Relaxed surfaces of BeZnTe2 (I-42d)

Miller indices refer to the conventional cell with roughly a = 5.9 Å, c = 11.7 Å. A slab's termination, or an adsorbate's site, needn't be the most stable one. Unless it was free, the lattice is the bulk crystal's, which may come from another functional.

A (110) slab with CO added as an adsorbate (6 Be, 1 C, 1 O, 12 Te and 6 Zn atoms), relaxed in r2SCAN+rVV10 with the first 12 atoms held:
26
Lattice="7.1476 0 0 -2.3239 6.7592 0 0 0 24.8561" pbc="T T F"
Te 0.096 2.624 5.685
Te 2.301 5.853 5.922
Zn 6.88 0.208 6.485
Be 2.125 3.545 6.49
Zn -1.052 3.309 7.948
Te 3.613 2.411 7.958
Be 1.321 6.71 7.994
Te -0.994 5.928 8.221
Te 2.559 5.967 10.01
Te 0.026 2.4 10.199
Zn 2.485 3.341 10.166
Be -2.251 6.704 10.186
Be -1.086 3.323 12.176
Te -1.136 5.778 12.153
Zn 1.314 6.726 12.185
Te 3.724 2.587 12.346
Te 0.167 2.55 14.148
Be 2.492 3.331 14.356
Te 2.447 5.794 14.373
Zn -2.213 6.681 14.396
Zn 5.727 3.597 15.895
Be 3.485 0.072 16.161
Te 3.459 2.507 16.439
Te -1.088 6.02 16.669
C 1.999 6.326 17.597
O 2.499 6.008 18.558

A (110) slab with CO added as an adsorbate (6 Be, 1 C, 1 O, 12 Te and 6 Zn atoms), relaxed in r2SCAN+rVV10 with the first 12 atoms held:
26
Lattice="7.1476 0 0 -2.3239 6.7592 0 0 0 24.8561" pbc="T T F"
Te 0.096 2.624 5.685
Te 2.301 5.853 5.922
Zn 6.88 0.208 6.485
Be 2.125 3.545 6.49
Zn -1.052 3.309 7.948
Te 3.613 2.411 7.958
Be 1.321 6.71 7.994
Te -0.994 5.928 8.221
Te 2.559 5.967 10.01
Te 0.026 2.4 10.199
Zn 2.485 3.341 10.166
Be -2.251 6.704 10.186
Te -1.133 5.777 12.15
Be -1.089 3.326 12.171
Zn 1.326 6.719 12.194
Te 3.726 2.585 12.344
Te 0.164 2.554 14.126
Be 2.487 3.327 14.346
Te 2.456 5.789 14.406
Zn -2.208 6.689 14.386
Be 3.284 0.159 15.874
Zn 5.888 3.426 16.104
Te 3.468 2.471 16.416
Te -1.07 5.984 16.645
C -0.318 2.665 17.87
O -0.009 2.443 18.93

A (110) slab with CO added as an adsorbate (6 Be, 1 C, 1 O, 12 Te and 6 Zn atoms), relaxed in r2SCAN+rVV10 with the first 12 atoms held:
26
Lattice="7.1476 0 0 -2.3239 6.7592 0 0 0 24.8561" pbc="T T F"
Te 0.096 2.624 5.685
Te 2.301 5.853 5.922
Zn 6.88 0.208 6.485
Be 2.125 3.545 6.49
Zn -1.052 3.309 7.948
Te 3.613 2.411 7.958
Be 1.321 6.71 7.994
Te -0.994 5.928 8.221
Te 2.559 5.967 10.01
Te 0.026 2.4 10.199
Zn 2.485 3.341 10.166
Be -2.251 6.704 10.186
Be -1.09 3.325 12.171
Te -1.136 5.779 12.156
Zn 1.323 6.721 12.19
Te 3.721 2.587 12.347
Te 0.166 2.55 14.134
Be 2.481 3.329 14.361
Te 2.453 5.79 14.398
Zn -2.214 6.692 14.402
Be 3.289 0.165 15.865
Zn 5.74 3.562 15.906
Te 3.462 2.472 16.432
Te -1.064 5.998 16.657
O -0.19 2.561 18.226
C 0.211 1.993 19.116

A (110) slab (6 Be, 12 Te and 6 Zn atoms), relaxed in r2SCAN+rVV10 with the first 12 atoms held:
24
Lattice="7.1476 0 0 -2.3239 6.7592 0 0 0 24.8561" pbc="T T F"
Te 0.096 2.624 5.685
Te 2.301 5.853 5.922
Zn 6.88 0.208 6.485
Be 2.125 3.545 6.49
Zn -1.052 3.309 7.948
Te 3.613 2.411 7.958
Be 1.321 6.71 7.994
Te -0.994 5.928 8.221
Te 2.559 5.967 10.01
Te 0.026 2.4 10.199
Zn 2.485 3.341 10.166
Be -2.251 6.704 10.186
Be -1.088 3.325 12.171
Te -1.135 5.78 12.156
Zn 1.324 6.722 12.191
Te 3.723 2.588 12.345
Te 0.167 2.55 14.136
Be 2.483 3.331 14.358
Te 2.452 5.791 14.397
Zn -2.214 6.689 14.405
Be 3.29 0.166 15.867
Zn 5.72 3.591 15.875
Te 3.465 2.473 16.431
Te -1.065 6.008 16.67
